Relaxed structures from a DFT study of the I2 stacking fault on (0001) in a random wurtzite Zn0.833Cd0.167O alloy

They can include metastable forms and reference structures, such as a clean host or a free molecule. Learned potentials proposed many of the starting structures, and made any amorphous part.

The alloy (Cd12O72Zn60), relaxed in r2SCAN:
144
Lattice="9.8894 -5.7097 0 0 11.4193 0 -1.6482 -0.9516 15.8954" pbc="T T T"
Zn 8.258 -2.915 0.321
Zn -0.013 0.016 0.339
Cd 6.645 -0.023 0.314
Zn 4.838 2.944 0.252
Cd 8.323 2.884 0.257
Zn 3.314 5.721 0.302
Zn 6.537 5.809 0.287
Zn 1.72 8.555 0.339
Zn 4.927 -2.886 0.392
Zn 3.18 -0.027 0.357
Zn 1.622 2.832 0.37
Zn 0.114 5.641 0.371
O 4.793 2.97 2.208
O 8.221 -2.877 2.307
O 3.097 -0.103 2.316
O -0.063 -0.033 2.332
O 3.31 5.753 2.291
O 6.567 5.916 2.254
O 1.671 8.561 2.325
O 4.94 -2.82 2.384
O 1.617 2.828 2.372
O 8.402 2.772 2.447
O 0.064 5.689 2.381
O 6.742 -0.087 2.51
Zn -0.043 3.775 2.895
Zn 3.222 3.878 2.936
Zn 1.695 6.69 2.938
Zn 8.238 -4.743 2.968
Zn 6.615 -1.974 3.047
Zn 3.279 -1.93 3.001
Zn 1.56 0.921 2.97
Cd 4.874 0.946 2.975
Cd 6.603 3.868 2.985
Zn 4.915 6.703 2.975
Zn 0.083 9.519 3.018
Zn 8.328 0.92 3.06
O -0.141 3.695 4.841
O 1.623 0.755 4.932
O 3.422 3.917 4.905
O 1.84 6.762 4.909
O 8.236 -4.81 4.956
O 3.308 -1.896 4.982
O 8.091 1.057 5.037
O 4.999 6.687 4.953
O 0.023 9.484 5.008
O 6.568 -1.92 5.054
O 4.843 0.996 5.167
O 6.578 3.864 5.167
Zn 4.902 -2.869 5.601
Zn 8.209 -2.929 5.594
Zn -0.034 -0.042 5.622
Zn 6.508 0.011 5.592
Cd 1.681 2.813 5.636
Zn 8.235 2.932 5.646
Cd 0.05 5.72 5.57
Zn 3.385 5.757 5.619
Zn 1.686 8.59 5.635
Zn 3.251 -0.056 5.687
Zn 4.94 2.905 5.677
Zn 6.591 5.767 5.668
O 4.747 -2.959 7.567
O 8.431 -2.956 7.558
O 0.029 0.025 7.605
O 6.422 0.074 7.564
O 8.24 3.086 7.628
O 3.315 5.688 7.601
O 6.589 5.806 7.647
O 1.63 8.525 7.623
O 3.227 -0.044 7.679
O 4.918 2.926 7.652
O 0.188 5.586 7.736
O 1.72 2.809 7.817
Cd 6.589 -1.989 8.209
Zn 4.833 1.025 8.197
Cd 8.272 0.991 8.226
Zn 6.545 3.902 8.232
Zn 0.057 9.568 8.221
Zn 8.282 -4.795 8.276
Zn 3.243 -1.933 8.297
Zn 1.627 0.921 8.342
Zn 0.06 3.732 8.349
Zn 3.308 3.85 8.326
Zn 4.91 6.636 8.283
Zn 1.731 6.653 8.303
O 4.807 1.081 10.176
O 6.447 3.918 10.211
O 0.176 9.609 10.182
O 8.243 -4.795 10.262
O 3.331 -1.923 10.301
O 1.616 0.974 10.338
O -0.005 3.765 10.322
O 3.26 3.876 10.301
O 1.688 6.659 10.287
O 4.912 6.652 10.261
O 6.63 -2.107 10.382
O 8.389 0.872 10.39
Zn 3.279 0.008 10.813
Zn 4.943 -2.918 10.935
Zn -0.013 0.004 10.906
Zn 1.667 2.883 10.9
Zn 4.885 2.923 10.887
Zn 6.564 5.768 10.899
Zn 1.661 8.542 10.887
Zn 8.304 -2.934 10.975
Cd 6.51 -0.022 10.977
Cd 8.257 2.955 10.955
Zn 0.103 5.644 10.955
Zn 3.305 5.736 10.953
O 3.456 0.071 12.764
O 5.128 -2.93 12.903
O -0.171 -0.144 12.873
O 4.946 2.915 12.879
O 1.684 3.035 12.873
O 0.03 5.667 12.944
O 6.584 5.719 12.888
O 3.318 5.78 12.934
O 1.454 8.464 12.858
O 8.338 -2.916 12.957
O 8.142 2.792 13.138
O 6.61 -0.028 13.173
Cd 3.283 -1.955 13.525
Cd 1.612 0.956 13.51
Zn 4.973 1.039 13.527
Zn 3.33 3.881 13.531
Zn 8.204 -4.796 13.587
Zn 6.709 -1.964 13.585
Zn 8.309 0.881 13.604
Zn 0.026 3.807 13.606
Zn 6.546 3.863 13.567
Zn 1.637 6.626 13.582
Zn 4.977 6.65 13.577
Zn -0.085 9.446 13.617
O 4.78 1.068 15.486
O 3.297 3.873 15.521
O 6.545 4.02 15.539
O 8.26 -4.776 15.582
O 4.925 -4.675 15.559
O 6.799 -2.014 15.569
O 0.08 3.744 15.601
O -1.441 6.524 15.585
O 1.682 6.65 15.574
O -0.073 9.48 15.595
O 3.126 -1.973 15.703
O 1.591 0.913 15.7

The alloy (Cd12O72Zn60), relaxed in r2SCAN:
144
Lattice="9.8894 -5.7097 0 0 11.4193 0 0 1.9032 15.9016" pbc="T T T"
Zn 6.462 5.766 0.223
Zn 8.196 -2.772 0.278
Cd 0.051 0.006 0.262
Zn 4.84 2.846 0.297
Cd 8.266 2.788 0.285
Zn 0.021 5.657 0.326
Zn 3.295 5.676 0.32
Zn 3.337 -0.008 0.414
Zn 6.602 0.012 0.388
Zn 1.597 2.879 0.359
Zn 1.781 8.51 0.365
Zn 4.973 8.545 0.358
O 8.216 -2.655 2.249
O 6.421 5.801 2.178
O 9.877 -0.022 2.314
O 1.57 2.825 2.349
O 4.768 2.763 2.264
O 3.278 5.67 2.327
O 4.964 8.59 2.339
O 3.3 -0.003 2.39
O 6.602 0.064 2.385
O 1.726 8.548 2.376
O 0.146 11.339 2.448
O 8.397 2.765 2.483
Zn 3.217 3.765 2.942
Zn 1.626 6.624 2.876
Zn 4.868 6.71 2.945
Zn 9.875 -1.884 2.98
Zn 6.571 -1.842 2.966
Zn 4.926 0.941 2.99
Zn 1.705 0.962 3.04
Cd 6.537 3.791 2.979
Cd 8.22 6.714 2.976
Zn 0.091 9.48 3.047
Zn 3.353 9.538 2.966
Zn 8.281 0.888 3.055
O 1.52 6.546 4.825
O 6.652 -1.875 4.948
O 3.276 3.606 4.909
O 5.071 6.76 4.91
O 3.49 9.612 4.934
O 9.883 -1.953 4.965
O 1.666 0.922 5.026
O 4.958 0.964 4.973
O 9.741 3.912 5.026
O 8.224 0.941 5.059
O 6.495 3.85 5.165
O 8.223 6.718 5.16
Zn 9.868 -0.07 5.59
Zn 3.337 0.028 5.634
Zn 6.551 -0.012 5.591
Zn 1.619 2.818 5.623
Zn 8.161 2.87 5.597
Cd 3.329 5.657 5.641
Zn 9.878 5.785 5.649
Cd 1.693 8.568 5.569
Zn 5.043 8.605 5.617
Zn 8.239 -2.8 5.671
Zn 4.899 2.801 5.682
Zn 6.591 5.756 5.684
O 6.395 -0.105 7.557
O 3.279 -0.037 7.623
O 1.679 2.883 7.608
O 8.075 2.938 7.566
O 0.194 5.612 7.556
O 9.888 5.944 7.632
O 4.968 8.538 7.601
O 8.239 -2.761 7.653
O 4.875 2.814 7.67
O 6.567 5.78 7.656
O 1.837 8.443 7.735
O 3.368 5.663 7.82
Cd 8.235 0.868 8.195
Zn 1.709 1.005 8.225
Zn 6.479 3.877 8.199
Zn 8.193 6.754 8.241
Cd 0.036 9.56 8.232
Zn 6.558 -1.926 8.281
Zn 4.894 0.926 8.289
Zn 0.043 3.774 8.276
Zn 3.279 3.775 8.348
Zn 4.957 6.704 8.33
Zn 3.384 9.508 8.298
Zn 1.71 6.592 8.35
O 1.836 1.047 10.19
O 6.446 3.927 10.174
O 8.089 6.76 10.222
O 6.557 -1.912 10.26
O 4.986 0.939 10.287
O 0 3.781 10.266
O 3.264 3.829 10.341
O 1.638 6.63 10.322
O 4.904 6.723 10.305
O 3.345 9.511 10.283
O 8.264 0.762 10.365
O 0.155 9.449 10.394
Zn 4.924 2.858 10.828
Zn 8.209 -2.799 10.885
Zn 6.587 -0.059 10.932
Zn 3.333 -0.023 10.883
Zn 1.634 2.864 10.908
Zn 3.304 5.737 10.898
Zn 6.522 5.76 10.895
Cd 8.162 2.846 10.971
Zn 0.045 5.655 10.965
Zn 1.757 8.51 10.959
Zn 4.955 8.582 10.958
Cd 0.023 11.53 10.963
O 5.088 2.919 12.779
O 8.232 -2.867 12.873
O 3.175 -0.113 12.853
O 6.775 -0.085 12.896
O 1.463 2.72 12.879
O 0.048 5.712 12.947
O 6.569 5.723 12.887
O 3.295 5.886 12.87
O 1.688 8.549 12.948
O 4.978 8.595 12.942
O 8.272 2.875 13.16
O 9.831 5.684 13.153
Zn 9.829 -1.892 13.528
Cd 3.248 3.813 13.526
Zn 4.954 6.694 13.536
Zn 8.176 6.687 13.53
Zn 6.633 -1.929 13.56
Zn 1.639 0.877 13.59
Cd 4.966 0.91 13.593
Zn 8.305 0.947 13.601
Zn 6.607 3.858 13.581
Zn 1.648 6.685 13.598
Zn 0.083 9.481 13.615
Zn 3.312 9.469 13.594
O 6.593 -1.855 15.544
O 9.845 -1.723 15.505
O 6.399 3.739 15.549
O 4.884 6.621 15.528
O 8.061 6.747 15.494
O 1.851 0.834 15.557
O 8.229 1.021 15.59
O 1.667 6.645 15.594
O 0.224 9.418 15.6
O 3.388 9.462 15.592
O 3.194 3.764 15.711
O 4.972 0.937 15.776

The alloy (Cd12O72Zn60), relaxed in r2SCAN:
144
Lattice="9.8894 -5.7097 0 0 11.4193 0 1.6482 -0.9516 15.9001" pbc="T T T"
Zn 8.153 2.918 0.221
Zn 9.849 -5.616 0.27
Cd 9.883 -0.076 0.315
Zn 6.508 -0.008 0.295
Zn 1.63 2.821 0.346
Zn 3.394 5.648 0.33
Zn 6.603 5.713 0.322
Cd 1.73 8.597 0.286
Zn 8.209 -2.88 0.354
Zn 3.278 0.019 0.427
Zn 4.969 2.851 0.385
Zn 4.995 8.527 0.351
O 9.871 -5.497 2.243
O 8.087 2.966 2.181
O 6.421 -0.087 2.265
O 1.614 2.847 2.33
O 3.357 5.688 2.346
O 6.607 5.757 2.305
O 4.958 8.547 2.336
O 8.232 -2.804 2.35
O 3.232 -0.038 2.407
O 4.941 2.834 2.385
O 10.032 -0.093 2.506
O 1.811 8.479 2.469
Zn 3.264 3.773 2.883
Zn 6.54 3.884 2.945
Zn 4.983 6.676 2.945
Zn 8.218 -4.701 2.958
Zn 3.381 -1.912 3.049
Zn 6.566 -1.916 2.972
Zn 4.881 0.919 2.962
Zn 1.639 0.979 2.986
Cd 8.179 0.959 2.984
Cd 9.892 3.872 2.973
Zn 9.897 -1.972 3.062
Zn 1.733 6.617 3.055
O 3.162 3.7 4.832
O 8.298 -4.729 4.94
O 4.932 0.755 4.926
O 6.73 3.917 4.91
O 5.135 6.756 4.914
O 6.604 -1.895 4.958
O 1.643 0.906 4.971
O 1.502 6.762 5.037
O 3.325 9.48 5.034
O 9.862 -1.919 5.065
O 8.145 0.996 5.17
O 9.878 3.864 5.158
Zn 8.191 -2.87 5.595
Zn 4.994 -2.834 5.639
Zn 3.269 -0.036 5.617
Zn 9.807 0.012 5.6
Zn 1.624 2.789 5.596
Cd 4.982 2.814 5.631
Cd 3.348 5.716 5.583
Zn 6.688 5.758 5.618
Zn 1.641 8.639 5.649
Zn 9.887 -5.653 5.665
Zn 6.553 -0.061 5.684
Zn 8.245 2.904 5.68
O 9.887 -5.614 7.644
O 8.033 -2.963 7.561
O 3.327 0.031 7.603
O 9.716 0.075 7.572
O 1.845 2.759 7.561
O 6.611 5.684 7.6
O 4.931 8.52 7.627
O 1.647 8.8 7.635
O 6.526 -0.048 7.671
O 8.218 2.923 7.65
O 3.49 5.584 7.748
O 5.017 2.812 7.813
Cd 9.881 -1.997 8.193
Zn 3.361 -1.845 8.214
Zn 8.124 1.026 8.202
Zn 9.837 3.904 8.236
Cd 1.683 6.701 8.217
Zn 6.539 -1.93 8.304
Zn 1.689 0.918 8.275
Zn 4.931 0.923 8.335
Zn 6.609 3.846 8.327
Zn 8.207 6.632 8.277
Zn 5.033 6.651 8.317
Zn 3.362 3.731 8.364
O 3.492 -1.792 10.179
O 8.088 1.081 10.178
O 9.727 3.914 10.215
O 6.624 -1.914 10.305
O 1.644 0.921 10.264
O 4.925 0.98 10.326
O 3.291 3.767 10.341
O 6.566 3.861 10.299
O 8.208 6.636 10.25
O 4.99 6.654 10.305
O 9.91 -2.12 10.365
O 1.797 6.585 10.381
Zn 6.572 0.012 10.846
Zn 9.859 -5.657 10.907
Zn 8.224 -2.935 10.918
Zn 3.294 0.029 10.895
Cd 9.799 -0.028 10.931
Zn 4.972 2.878 10.902
Zn 8.18 2.909 10.921
Zn 4.962 8.544 10.895
Cd 1.671 8.679 10.907
Zn 1.694 2.787 10.977
Zn 3.391 5.652 10.966
Zn 6.612 5.714 10.954
O 6.744 0.076 12.8
O 8.38 -2.991 12.878
O 3.146 -0.065 12.858
O 8.258 2.871 12.917
O 4.994 3.039 12.869
O 6.635 5.719 12.932
O 9.889 5.694 12.898
O 4.76 8.459 12.87
O 1.698 2.845 12.967
O 3.291 5.7 12.966
O 9.893 -0.044 13.114
O 1.598 8.556 13.084
Cd 6.586 -1.959 13.542
Zn 4.961 6.595 13.537
Zn 9.911 -1.964 13.57
Zn 1.598 0.952 13.559
Cd 4.923 0.983 13.587
Zn 8.285 0.996 13.59
Zn 3.326 3.817 13.559
Zn 6.642 3.836 13.583
Zn 9.866 3.833 13.575
Zn 1.652 6.648 13.559
Zn 8.275 6.605 13.598
Zn 3.239 9.518 13.574
O 9.699 -2.003 15.547
O 3.285 -1.688 15.541
O 1.622 1.03 15.548
O 11.411 1.027 15.537
O 3.478 3.709 15.539
O 5.127 6.535 15.515
O 8.186 0.931 15.574
O 6.667 3.756 15.583
O 9.882 3.87 15.56
O 8.257 6.634 15.586
O 6.501 -1.945 15.723
O 4.966 0.954 15.776

The alloy (Cd12O72Zn60), relaxed in r2SCAN:
144
Lattice="9.8894 -5.7097 0 0 11.4193 0 0 -1.9032 15.8953" pbc="T T T"
Cd 8.197 0.884 0.128
Cd 0.045 9.588 0.245
Zn 8.219 -4.73 0.347
Zn 1.657 0.969 0.343
Zn 0.031 3.728 0.314
Zn 3.277 3.854 0.342
Zn 6.456 3.889 0.28
Zn 4.942 6.668 0.299
Zn 6.613 -2.017 0.365
Zn 3.363 -1.92 0.37
Zn 4.865 1 0.384
Zn 1.744 6.616 0.359
O 6.427 3.93 2.249
O 8.278 -4.777 2.341
O 6.62 -2.129 2.334
O 3.327 -1.944 2.348
O 9.884 -1.92 2.311
O 1.633 0.943 2.319
O 8.336 0.868 2.313
O 3.24 3.863 2.334
O 4.953 6.666 2.283
O 4.751 1.064 2.357
O 1.687 6.646 2.358
O 0.186 9.599 2.436
Zn 1.64 2.837 2.875
Zn 0.045 5.681 2.95
Zn 3.349 5.736 2.949
Zn 6.592 5.773 2.947
Zn 4.932 -2.908 2.987
Zn 8.301 -2.898 3.008
Zn 3.222 -0.054 2.952
Cd 6.502 -0.057 2.993
Zn 0.027 0.038 3.022
Zn 4.876 2.938 2.956
Cd 8.21 2.917 2.989
Zn 1.714 8.524 3.021
O 1.53 2.759 4.829
O 3.271 -0.213 4.924
O 9.728 0.107 4.949
O 5.084 2.968 4.925
O 3.492 5.806 4.919
O 6.662 5.753 4.935
O 4.961 -2.854 4.972
O 8.236 -2.838 5.021
O 0.004 -0.026 5.007
O 1.664 8.507 5.017
O 6.493 0.037 5.185
O 8.224 2.914 5.18
Zn 6.578 -3.802 5.584
Zn 9.87 -3.846 5.595
Zn 1.614 -1.013 5.621
Zn 8.17 -0.922 5.603
Cd 3.339 1.849 5.622
Zn 9.871 1.96 5.645
Cd 1.675 4.792 5.554
Zn 5.052 4.816 5.613
Zn 3.34 7.636 5.636
Zn 4.898 -1.016 5.688
Zn 6.594 1.946 5.69
Zn 8.243 4.819 5.669
O 6.412 -3.904 7.552
O 1.68 -0.931 7.608
O 8.088 -0.868 7.569
O 0.183 1.818 7.56
O 4.967 4.74 7.596
O 3.283 7.577 7.621
O 0 7.83 7.627
O 4.883 -0.992 7.676
O 6.57 1.969 7.665
O 1.822 4.65 7.725
O 8.238 4.848 7.651
O 3.366 1.863 7.806
Cd 8.238 -2.927 8.235
Zn 6.489 0.069 8.208
Zn 8.198 2.946 8.237
Zn 1.705 8.611 8.221
Zn 4.9 -2.883 8.28
Zn 0.041 -0.03 8.258
Zn 3.281 -0.026 8.33
Zn 1.711 2.792 8.333
Zn 4.957 2.901 8.319
Zn 3.38 5.702 8.288
Zn 6.562 5.688 8.272
Cd 0.031 5.754 8.286
O 9.882 -5.742 10.248
O 6.458 0.12 10.189
O 8.094 2.955 10.22
O 6.556 5.69 10.249
O 1.828 8.655 10.185
O 4.983 -2.866 10.277
O 3.272 0.029 10.324
O 1.63 2.822 10.308
O 4.904 2.922 10.295
O 3.333 5.709 10.273
O 8.264 -3.048 10.407
O 0.126 5.644 10.451
Zn 4.922 -0.948 10.822
Zn 6.569 -3.881 10.921
Zn 1.638 -0.932 10.875
Zn 3.303 1.936 10.886
Zn 6.522 1.966 10.89
Zn 1.754 4.697 10.947
Zn 4.946 4.78 10.949
Zn 8.209 4.813 10.893
Zn 3.331 7.594 10.877
Cd 8.139 -0.974 11.038
Zn 0.057 1.824 10.969
Cd 0.02 7.742 10.99
O 1.488 -1.059 12.837
O 5.093 -0.891 12.776
O 3.172 7.518 12.846
O 6.728 -3.936 12.878
O 6.566 1.948 12.888
O 3.293 2.096 12.854
O 1.681 4.729 12.93
O 8.232 4.736 12.884
O 4.95 4.807 12.929
O 0.075 1.836 12.954
O 9.834 1.895 13.19
O 8.238 -0.994 13.253
Cd 3.259 0.029 13.518
Zn 4.936 2.918 13.534
Zn 9.845 -5.764 13.578
Zn 8.301 -2.983 13.555
Cd 4.966 -2.893 13.61
Zn 6.579 0.091 13.574
Zn 1.643 2.873 13.599
Zn 8.165 2.888 13.581
Zn 0.078 5.666 13.565
Zn 3.284 5.681 13.583
Zn 6.619 5.65 13.576
Zn 1.655 8.542 13.566
O 8.247 -3.142 15.519
O 1.904 -2.742 15.511
O 6.384 0.122 15.541
O 4.842 2.912 15.514
O 0.203 5.623 15.522
O 0 -0.074 15.568
O 1.628 2.833 15.587
O 8.061 2.941 15.553
O 3.328 5.733 15.573
O 6.577 5.657 15.551
O 3.257 0.065 15.696
O 5.025 -2.826 15.798

The alloy (Cd12O72Zn60), relaxed in r2SCAN:
144
Lattice="9.8894 -5.7097 0 0 11.4193 0 1.6482 0.9516 15.8973" pbc="T T T"
Cd 9.901 3.864 0.149
Cd 8.201 0.851 0.238
Zn 8.188 -4.683 0.269
Zn 1.713 0.987 0.344
Zn 0.062 3.717 0.337
Zn 3.302 3.833 0.326
Zn 6.452 3.899 0.302
Zn 1.726 6.608 0.34
Zn 4.92 6.692 0.296
Zn 6.604 -1.972 0.368
Zn 4.927 0.968 0.4
Zn 3.346 9.511 0.388
O 8.097 6.794 2.236
O 6.604 -1.914 2.342
O 9.944 -1.937 2.337
O 1.833 1.026 2.315
O 9.987 3.747 2.328
O 3.3 3.817 2.308
O 6.39 3.933 2.282
O 1.641 6.646 2.333
O 4.888 6.712 2.293
O 8.249 0.737 2.44
O 4.983 0.931 2.378
O 3.308 9.5 2.382
Zn 3.294 5.7 2.881
Zn 6.535 5.803 2.918
Zn 4.976 8.58 2.949
Zn 8.259 -2.791 2.963
Zn 6.561 -0.064 3.028
Zn 9.945 -0.056 3.014
Zn 3.353 -0.027 3.002
Zn 4.883 2.824 2.952
Cd 8.138 2.836 2.986
Zn 1.704 2.876 2.983
Cd 9.877 5.8 2.997
Zn 1.673 8.531 2.975
O 3.186 5.608 4.832
O 8.314 -2.815 4.949
O 4.928 2.655 4.922
O 6.739 5.823 4.892
O 5.122 8.647 4.923
O 3.299 -0.053 5
O 6.592 -0.01 5.012
O 9.888 0.002 5.035
O 1.662 2.81 4.972
O 1.475 8.668 4.968
O 8.135 2.898 5.183
O 9.877 5.775 5.18
Zn 4.965 -0.941 5.639
Zn 8.221 -0.95 5.594
Zn 3.275 1.844 5.617
Zn 9.803 1.922 5.602
Zn 1.636 4.698 5.582
Cd 5.001 4.716 5.625
Cd 3.306 7.638 5.568
Zn 6.695 7.667 5.604
Zn 9.902 -3.74 5.673
Zn 6.547 1.838 5.69
Zn 8.244 4.808 5.684
Zn 1.628 10.523 5.651
O 1.839 4.66 7.549
O 8.058 -1.053 7.562
O 4.921 -0.992 7.626
O 3.33 1.921 7.604
O 9.731 1.984 7.569
O 6.612 7.59 7.589
O 1.645 10.684 7.631
O 9.89 -3.718 7.653
O 6.529 1.863 7.678
O 8.219 4.828 7.66
O 3.463 7.5 7.736
O 5.017 4.717 7.807
Cd 9.894 -0.08 8.216
Zn 3.348 0.046 8.227
Zn 8.134 2.926 8.202
Zn 9.845 5.801 8.245
Zn 8.207 -2.882 8.272
Zn 6.543 -0.03 8.277
Zn 1.693 2.821 8.264
Zn 4.929 2.828 8.331
Zn 3.357 5.64 8.336
Zn 6.607 5.755 8.322
Cd 1.671 8.609 8.291
Zn 5.025 8.551 8.287
O 8.203 -2.878 10.25
O 3.467 0.089 10.191
O 8.105 2.978 10.18
O 9.744 5.809 10.23
O 6.628 -0.011 10.277
O 1.642 2.82 10.252
O 4.922 2.883 10.326
O 3.278 5.673 10.31
O 6.552 5.775 10.296
O 4.978 8.56 10.272
O 9.917 -0.2 10.387
O 1.771 8.499 10.457
Zn 6.575 1.908 10.821
Zn 9.856 -3.75 10.897
Zn 4.975 -0.973 10.87
Zn 8.221 -1.024 10.909
Zn 3.288 1.923 10.879
Zn 4.952 4.79 10.889
Zn 8.168 4.817 10.894
Zn 3.399 7.549 10.947
Zn 6.59 7.635 10.948
Cd 9.778 1.87 11.024
Zn 1.703 4.679 10.973
Cd 1.666 10.592 11.009
O 4.809 -1.048 12.839
O 3.145 1.799 12.842
O 6.761 1.968 12.774
O 9.879 -3.816 12.892
O 8.387 -1.069 12.866
O 8.209 4.795 12.89
O 4.947 4.948 12.857
O 3.325 7.58 12.931
O 6.59 7.666 12.928
O 1.724 4.691 12.957
O 9.88 1.849 13.23
O 1.588 10.456 13.216
Cd 4.927 2.879 13.514
Zn 6.587 5.777 13.538
Zn 8.254 -2.895 13.561
Zn 9.955 -0.123 13.573
Zn 3.308 -0.018 13.571
Cd 6.61 -0.041 13.585
Zn 1.614 2.804 13.583
Zn 8.245 2.939 13.597
Zn 3.294 5.723 13.599
Zn 9.798 5.749 13.569
Zn 1.706 8.498 13.559
Zn 4.923 8.54 13.585
O 8.18 -2.854 15.534
O 9.922 -0.297 15.537
O 3.537 0.12 15.522
O 6.5 5.787 15.519
O 9.678 5.826 15.54
O 1.814 8.435 15.514
O 1.679 2.774 15.578
O 8.083 2.98 15.567
O 3.299 5.672 15.587
O 4.948 8.602 15.577
O 4.981 2.899 15.69
O 6.648 0.017 15.765

The alloy (Cd12O72Zn60), relaxed in r2SCAN:
144
Lattice="9.8894 -5.7097 0 0 11.4193 0 -1.6482 0.9516 15.9018" pbc="T T T"
Zn 6.506 3.854 0.243
Zn 8.264 -4.697 0.292
Zn 3.343 -1.925 0.347
Cd 8.169 0.894 0.252
Zn 0.055 3.734 0.282
Zn 3.272 3.864 0.328
Zn 1.723 6.625 0.318
Zn 4.919 6.692 0.254
Cd 0 9.581 0.305
Zn 6.612 -1.981 0.392
Zn 4.914 0.917 0.394
Zn 1.671 0.969 0.367
O 6.703 3.743 2.194
O 4.809 6.777 2.227
O 8.445 -4.669 2.266
O 1.677 0.925 2.347
O 0.018 3.8 2.269
O 3.127 3.936 2.304
O 1.604 6.697 2.312
O 3.289 9.504 2.325
O 6.636 -1.944 2.382
O 4.962 0.753 2.364
O 8.207 0.937 2.468
O 0.01 9.514 2.518
Zn 1.609 2.824 2.935
Zn -0.004 5.682 2.875
Zn 3.253 5.8 2.943
Cd 6.611 5.784 2.946
Zn 4.938 -2.81 2.963
Zn 8.308 -2.83 2.974
Zn 3.274 -0.054 2.989
Zn 0.056 0.005 3.033
Cd 4.883 2.839 2.977
Zn 8.242 2.838 3.003
Zn 1.683 8.565 2.971
Zn 6.613 -0.069 3.058
O -0.105 5.592 4.834
O 5.005 -2.823 4.949
O 1.636 2.656 4.906
O 3.448 5.823 4.91
O 1.829 8.642 4.946
O 8.255 -2.897 4.963
O 3.296 -0.006 4.978
O 8.04 2.974 4.992
O 0.005 11.39 5.022
O 6.569 -0.004 5.069
O 6.583 5.775 5.134
O 4.843 2.898 5.167
Cd -0.005 7.633 5.544
Zn 4.901 -0.964 5.601
Zn 8.227 -1.011 5.584
Zn 1.672 -0.937 5.633
Zn -0.018 1.867 5.622
Zn 6.496 1.916 5.622
Cd 1.711 4.711 5.63
Zn 3.395 7.661 5.626
Zn 6.603 -3.744 5.655
Zn 3.252 1.838 5.678
Zn 4.96 4.808 5.679
Zn 8.221 4.832 5.654
O 6.592 -3.716 7.639
O 4.748 -1.057 7.566
O 8.431 -1.048 7.552
O 0.034 1.931 7.604
O 6.424 1.984 7.584
O 8.234 4.988 7.631
O 3.316 7.587 7.606
O 1.626 10.43 7.622
O 3.232 1.863 7.668
O 4.924 4.828 7.655
O 0.169 7.499 7.718
O 1.723 4.719 7.81
Cd 6.59 -0.087 8.209
Zn 0.054 0.055 8.218
Zn 4.829 2.929 8.213
Zn 6.544 5.807 8.247
Zn 8.282 -2.889 8.266
Zn 3.242 -0.026 8.285
Zn 1.634 2.831 8.332
Cd 8.268 2.903 8.26
Zn 0.063 5.643 8.335
Zn 3.312 5.752 8.332
Zn 4.913 8.535 8.276
Zn 1.725 8.552 8.286
O 0.177 0.097 10.18
O 4.803 2.979 10.19
O 6.443 5.811 10.227
O 8.238 -2.892 10.255
O 3.334 -0.01 10.283
O 1.624 2.886 10.32
O -0.013 5.672 10.312
O 3.255 5.775 10.307
O 4.908 8.54 10.253
O 1.686 8.561 10.275
O 6.617 -0.2 10.382
O 8.368 2.79 10.423
Zn 3.269 1.91 10.826
Zn 6.561 -3.75 10.899
Zn 4.928 -1.027 10.915
Zn 0 1.923 10.888
Zn 1.658 4.785 10.902
Zn 4.874 4.819 10.903
Zn 0.097 7.554 10.937
Zn 1.675 10.449 10.869
Zn 8.294 -1.028 10.963
Cd 6.495 1.874 11.009
Cd 8.265 4.88 10.982
Zn 3.299 7.634 10.959
O -0.133 1.798 12.85
O 3.434 1.969 12.776
O 1.501 10.378 12.836
O 5.099 -1.082 12.874
O 8.307 -1.008 12.947
O 4.92 4.798 12.898
O 1.656 4.938 12.873
O 0.012 7.592 12.921
O 6.587 7.6 12.889
O 3.307 7.662 12.945
O 6.589 1.857 13.216
O 8.184 4.744 13.177
Zn 8.214 -2.901 13.553
Cd 3.317 -0.051 13.562
Zn 6.652 -0.108 13.578
Zn 8.294 2.81 13.582
Cd 1.626 2.88 13.583
Zn 4.943 2.926 13.563
Zn -0.007 5.733 13.57
Zn 6.528 5.744 13.565
Zn 3.297 5.769 13.553
Zn 1.622 8.54 13.554
Zn 4.977 8.517 13.593
Zn -0.01 11.394 13.588
O 6.605 -0.253 15.548
O 0.203 0.102 15.541
O -1.596 2.801 15.536
O 4.736 2.942 15.522
O 3.227 5.759 15.547
O 6.423 5.827 15.53
O -1.502 8.478 15.542
O 1.649 8.592 15.538
O -0.008 5.701 15.554
O 4.937 8.541 15.58
O 3.358 -0.025 15.74
O 1.66 2.897 15.773
